Relaxed crystal structures

EuAg16Hg7Ge8Te16Se16 (P2), relaxed in r2SCAN+rVV10:
{"group": "P2", "cell": {"a": 12.052, "b": 12.354, "c": 12.295, "beta": 88.75}, "sites": [["Eu", "1a", 0, 0.2108, 0], ["Hg", "1a", 0, 0.7041, 0], ["Hg", "1b", 0, 0.2048, 0.5], ["Hg", "1b", 0, 0.7021, 0.5], ["Hg", "2e", 0.4996, 0.4533, 0.2495], ["Hg", "2e", 0.5129, 0.954, 0.2511], ["Ge", "2e", 0.0022, 0.4675, 0.2554], ["Ge", "2e", -0.0071, 0.9543, 0.2571], ["Ge", "1c", 0.5, 0.2105, 0], ["Ge", "1c", 0.5, 0.7115, 0], ["Ge", "1d", 0.5, 0.2092, 0.5], ["Ge", "1d", 0.5, 0.7107, 0.5], ["Ag", "2e", 0.238, 0.0023, 0.03], ["Ag", "2e", 0.2466, 0.506, 0.016], ["Ag", "2e", 0.2498, -0.0068, 0.5175], ["Ag", "2e", 0.2525, 0.4899, 0.5213], ["Ag", "2e", 0.7488, 0.2526, 0.2685], ["Ag", "2e", 0.7378, 0.7513, 0.2709], ["Ag", "2e", 0.75, 0.2377, 0.7736], ["Ag", "2e", 0.7473, 0.7464, 0.7713], ["Te", "2e", 0.1519, 0.0742, 0.8378], ["Te", "2e", 0.1347, 0.5953, 0.8475], ["Te", "2e", 0.1318, 0.0868, 0.3526], ["Te", "2e", 0.1401, 0.5919, 0.357], ["Te", "2e", 0.6369, 0.3416, 0.0993], ["Te", "2e", 0.64, 0.8421, 0.0946], ["Te", "2e", 0.6357, 0.3358, 0.6053], ["Te", "2e", 0.6308, 0.8415, 0.6064], ["Se", "2e", 0.1183, 0.3713, 0.1304], ["Se", "2e", 0.1077, 0.8602, 0.1273], ["Se", "2e", 0.1094, 0.3618, 0.623], ["Se", "2e", 0.116, 0.8529, 0.6163], ["Se", "2e", 0.6161, 0.1133, 0.3742], ["Se", "2e", 0.6109, 0.6096, 0.3738], ["Se", "2e", 0.6081, 0.1083, 0.8726], ["Se", "2e", 0.61, 0.6111, 0.8725]]}

GdAg16Hg7GaGe7Te16Se16 (P2), relaxed in r2SCAN+rVV10:
{"group": "P2", "cell": {"a": 12.114, "b": 12.278, "c": 12.267, "beta": 88.69}, "sites": [["Gd", "1a", 0, 0.2209, 0], ["Hg", "1a", 0, 0.704, 0], ["Hg", "1b", 0, 0.2011, 0.5], ["Hg", "1b", 0, 0.7039, 0.5], ["Hg", "2e", 0.5039, 0.4491, 0.2469], ["Hg", "2e", 0.4927, 0.9563, 0.2436], ["Ge", "2e", -0.0025, 0.4675, 0.2557], ["Ge", "2e", 0.0004, 0.9555, 0.2557], ["Ga", "1c", 0.5, 0.205, 0], ["Ge", "1c", 0.5, 0.7133, 0], ["Ge", "1d", 0.5, 0.2103, 0.5], ["Ge", "1d", 0.5, 0.7095, 0.5], ["Ag", "2e", 0.2346, 0.0033, 0.0204], ["Ag", "2e", 0.253, 0.5011, 0.0137], ["Ag", "2e", 0.2503, -0.0033, 0.5227], ["Ag", "2e", 0.2496, 0.496, 0.5211], ["Ag", "2e", 0.7435, 0.253, 0.2756], ["Ag", "2e", 0.7391, 0.7514, 0.2714], ["Ag", "2e", 0.7462, 0.2425, 0.7712], ["Ag", "2e", 0.7431, 0.7478, 0.7723], ["Te", "2e", 0.1374, 0.0869, 0.8405], ["Te", "2e", 0.1363, 0.5953, 0.8497], ["Te", "2e", 0.1363, 0.088, 0.354], ["Te", "2e", 0.1381, 0.5928, 0.3535], ["Te", "2e", 0.637, 0.3359, 0.1003], ["Te", "2e", 0.6366, 0.8444, 0.0991], ["Te", "2e", 0.635, 0.3402, 0.6032], ["Te", "2e", 0.6339, 0.8402, 0.6019], ["Se", "2e", 0.1154, 0.3685, 0.1282], ["Se", "2e", 0.1108, 0.8591, 0.125], ["Se", "2e", 0.1102, 0.3614, 0.6204], ["Se", "2e", 0.1141, 0.8567, 0.6199], ["Se", "2e", 0.6096, 0.1111, 0.372], ["Se", "2e", 0.6102, 0.6095, 0.3724], ["Se", "2e", 0.6162, 0.1061, 0.8744], ["Se", "2e", 0.6087, 0.6107, 0.873]]}

GdAg15Hg8CdGe7Te16Se16 (P1), relaxed in r2SCAN+rVV10:
{"group": "P1", "cell": {"a": 12.309, "b": 12.226, "c": 12.053, "alpha": 90.65, "beta": 89.27, "gamma": 90.79}, "sites": [["Gd", "1a", 0.4472, 0.1363, -0.0744], ["Cd", "1a", 0.2448, 0.5009, 0.0073], ["Hg", "1a", -0.0067, 0.2096, -0.0043], ["Hg", "1a", -0.0153, 0.7091, -0.0032], ["Hg", "1a", -0.0093, 0.2044, 0.4835], ["Hg", "1a", -0.0042, 0.7111, 0.4951], ["Hg", "1a", 0.4901, 0.3731, 0.2426], ["Hg", "1a", 0.5092, 0.4675, 0.7475], ["Hg", "1a", 0.481, 0.9531, 0.2553], ["Hg", "1a", 0.5855, 0.9385, 0.7377], ["Ge", "1a", 0.0015, 0.4642, 0.2491], ["Ge", "1a", 0.0003, 0.4602, 0.7446], ["Ge", "1a", 0.0066, 0.9589, 0.2503], ["Ge", "1a", -0.0008, 0.9604, 0.7481], ["Ge", "1a", 0.5011, 0.7217, 0.0022], ["Ge", "1a", 0.5075, 0.2094, 0.5197], ["Ge", "1a", 0.4921, 0.6986, 0.4887], ["Ag", "1a", 0.2412, 0.9811, 0.0197], ["Ag", "1a", 0.7578, 0.973, 1.0147], ["Ag", "1a", 0.7271, 0.4755, 0.9969], ["Ag", "1a", 0.2475, 0.0193, 0.5482], ["Ag", "1a", 0.7572, 0.0056, 0.4717], ["Ag", "1a", 0.2398, 0.5055, 0.5272], ["Ag", "1a", 0.7497, 0.5094, 0.4588], ["Ag", "1a", 0.7261, 0.2546, 0.2562], ["Ag", "1a", 0.2418, 0.2273, 0.7084], ["Ag", "1a", 0.7457, 0.7082, 0.2982], ["Ag", "1a", 0.263, 0.7622, 0.7312], ["Ag", "1a", 0.7566, 0.2535, 0.7709], ["Ag", "1a", 0.2572, 0.2476, 0.2361], ["Ag", "1a", 0.7437, 0.7435, 0.7656], ["Ag", "1a", 0.2657, 0.7502, 0.2288], ["Te", "1a", 0.1331, 0.09, 0.8572], ["Te", "1a", 0.8753, 0.098, 0.1576], ["Te", "1a", 0.1265, 0.6076, 0.8451], ["Te", "1a", 0.863, 0.584, 0.1434], ["Te", "1a", 0.1421, 0.0873, 0.3595], ["Te", "1a", 0.8705, 0.0937, 0.645], ["Te", "1a", 0.1357, 0.596, 0.3523], ["Te", "1a", 0.8649, 0.5878, 0.642], ["Te", "1a", 0.6094, 0.3007, 0.07], ["Te", "1a", 0.3529, 0.3531, 0.8674], ["Te", "1a", 0.6331, 0.8303, 0.1322], ["Te", "1a", 0.3959, 0.8635, 0.8823], ["Te", "1a", 0.6457, 0.3497, 0.6058], ["Te", "1a", 0.3601, 0.3301, 0.4248], ["Te", "1a", 0.6571, 0.8114, 0.566], ["Te", "1a", 0.3569, 0.8426, 0.4141], ["Se", "1a", 0.1199, 0.3625, 0.1266], ["Se", "1a", 0.8925, 0.3713, 0.8838], ["Se", "1a", 0.1107, 0.8495, 0.1254], ["Se", "1a", 0.8843, 0.8612, 0.8736], ["Se", "1a", 0.1062, 0.3587, 0.615], ["Se", "1a", 0.8816, 0.3598, 0.3648], ["Se", "1a", 0.1132, 0.8624, 0.6237], ["Se", "1a", 0.8852, 0.8598, 0.3701], ["Se", "1a", 0.6061, 0.1136, 0.3792], ["Se", "1a", 0.4139, 0.0987, 0.6542], ["Se", "1a", 0.5804, 0.5836, 0.3583], ["Se", "1a", 0.3878, 0.6145, 0.6314], ["Se", "1a", 0.6571, 0.0897, 0.8708], ["Se", "1a", 0.3753, 0.0976, 0.1371], ["Se", "1a", 0.6161, 0.6158, 0.8827], ["Se", "1a", 0.3901, 0.6121, 0.1204]]}
